Relaxed structures: FrCu3S2

In FrCu3S2, one Cu atom in 18 was replaced by Mg or Ag. All runs used one cell of 36 atoms, in which the atoms and the lattice relaxed.

Mg substituting for Cu in FrCu3S2 (P-3m1), 1 in 18, spin-polarized, relaxed in r2SCAN:
{"group": "C2/m", "cell": {"a": 9.325, "b": 15.906, "c": 13.897, "beta": 90.25}, "sites": [["Cu", "2b", 0, 0.5, 0], ["Cu", "4e", 0.25, 0.25, 0], ["Cu", "4f", 0.25, 0.25, 0.5], ["Cu", "4g", 0, 0.1664, 0], ["Cu", "4h", 0, 0.17, 0.5], ["Cu", "8j", 0.2391, 0.0822, 0.5056], ["Cu", "8j", 0.2492, 0.4169, 0.9994], ["Fr", "4i", 0.0102, 0, 0.2446], ["Fr", "8j", 0.0022, 0.3313, 0.2475], ["Mg", "2d", 0, 0.5, 0.5], ["S", "4i", 0.1631, 0.5, 0.8906], ["S", "4i", 0.1868, 0.5, 0.3794], ["S", "8j", 0.1654, 0.1661, 0.8917], ["S", "8j", 0.1666, 0.1651, 0.3923]]}

Mg substituting for Cu in FrCu3S2 (P-3m1), 1 in 18, spin-polarized, relaxed in PBEsol:
{"group": "C2/m", "cell": {"a": 9.21, "b": 15.72, "c": 13.624, "beta": 90.39}, "sites": [["Cu", "2b", 0, 0.5, 0], ["Cu", "4e", 0.25, 0.25, 0], ["Cu", "4f", 0.25, 0.25, 0.5], ["Cu", "4g", 0, 0.1667, 0], ["Cu", "4h", 0, 0.1712, 0.5], ["Cu", "8j", 0.2376, 0.0826, 0.5067], ["Cu", "8j", 0.2494, 0.4167, 0.9998], ["Fr", "4i", 0.0107, 0, 0.2441], ["Fr", "8j", 0.0022, 0.3317, 0.2472], ["Mg", "2d", 0, 0.5, 0.5], ["S", "4i", 0.1632, 0.5, 0.8883], ["S", "4i", 0.1878, 0.5, 0.3764], ["S", "8j", 0.1648, 0.1664, 0.8888], ["S", "8j", 0.1666, 0.1649, 0.3898]]}

Mg substituting for Cu in FrCu3S2 (P-3m1), 1 in 18, spin-polarized, relaxed in HSE06:
{"group": "C2/m", "cell": {"a": 9.705, "b": 16.593, "c": 13.615, "beta": 90.51}, "sites": [["Cu", "2b", 0, 0.5, 0], ["Cu", "4e", 0.25, 0.25, 0], ["Cu", "4f", 0.25, 0.25, 0.5], ["Cu", "4g", 0, 0.1667, 0], ["Cu", "4h", 0, 0.1692, 0.5], ["Cu", "8j", 0.2399, 0.0832, 0.5049], ["Cu", "8j", 0.2495, 0.4167, 0.9999], ["Fr", "4i", 0.0092, 0, 0.2454], ["Fr", "8j", 0.0025, 0.3321, 0.2477], ["Mg", "2d", 0, 0.5, 0.5], ["S", "4i", 0.1636, 0.5, 0.8927], ["S", "4i", 0.1911, 0.5, 0.3804], ["S", "8j", 0.1646, 0.1665, 0.8931], ["S", "8j", 0.1649, 0.1664, 0.3932]]}

Ag substituting for Cu in FrCu3S2 (P-3m1), 1 in 18, relaxed in r2SCAN:
{"group": "C2/m", "cell": {"a": 9.375, "b": 16.021, "c": 13.709, "beta": 90.28}, "sites": [["Ag", "2d", 0, 0.5, 0.5], ["Cu", "2b", 0, 0.5, 0], ["Cu", "4e", 0.25, 0.25, 0], ["Cu", "4f", 0.25, 0.25, 0.5], ["Cu", "4g", 0, 0.1669, 0], ["Cu", "4h", 0, 0.1692, 0.5], ["Cu", "8j", 0.2375, 0.0834, 0.5052], ["Cu", "8j", 0.2498, 0.4166, 0.0002], ["Fr", "4i", 0.0094, 0, 0.2451], ["Fr", "8j", 0.0021, 0.3337, 0.2504], ["S", "4i", 0.1644, 0.5, 0.8908], ["S", "4i", 0.1887, 0.5, 0.3821], ["S", "8j", 0.1649, 0.1668, 0.8905], ["S", "8j", 0.1659, 0.1665, 0.3908]]}

Ag substituting for Cu in FrCu3S2 (P-3m1), 1 in 18, relaxed in PBEsol:
{"group": "C2/m", "cell": {"a": 9.231, "b": 15.817, "c": 13.517, "beta": 90.35}, "sites": [["Ag", "2d", 0, 0.5, 0.5], ["Cu", "2b", 0, 0.5, 0], ["Cu", "4e", 0.25, 0.25, 0], ["Cu", "4f", 0.25, 0.25, 0.5], ["Cu", "4g", 0, 0.1669, 0], ["Cu", "4h", 0, 0.1691, 0.5], ["Cu", "8j", 0.2385, 0.0834, 0.5052], ["Cu", "8j", 0.2498, 0.4166, 0.0002], ["Fr", "4i", 0.0084, 0, 0.246], ["Fr", "8j", 0.0018, 0.3335, 0.2502], ["S", "4i", 0.1644, 0.5, 0.8884], ["S", "4i", 0.1865, 0.5, 0.3801], ["S", "8j", 0.165, 0.1668, 0.8882], ["S", "8j", 0.166, 0.1663, 0.3886]]}

Ag substituting for Cu in FrCu3S2 (P-3m1), 1 in 18, relaxed in HSE06:
{"group": "C2/m", "cell": {"a": 9.694, "b": 16.625, "c": 13.504, "beta": 90.35}, "sites": [["Ag", "2d", 0, 0.5, 0.5], ["Cu", "2b", 0, 0.5, 0], ["Cu", "4e", 0.25, 0.25, 0], ["Cu", "4f", 0.25, 0.25, 0.5], ["Cu", "4g", 0, 0.1669, 0], ["Cu", "4h", 0, 0.1683, 0.5], ["Cu", "8j", 0.2398, 0.0834, 0.5043], ["Cu", "8j", 0.2499, 0.4166, 0.0001], ["Fr", "4i", 0.0068, 0, 0.2464], ["Fr", "8j", 0.0022, 0.3333, 0.2499], ["S", "4i", 0.1648, 0.5, 0.8923], ["S", "4i", 0.1854, 0.5, 0.3844], ["S", "8j", 0.165, 0.1668, 0.8921], ["S", "8j", 0.1656, 0.1667, 0.3922]]}
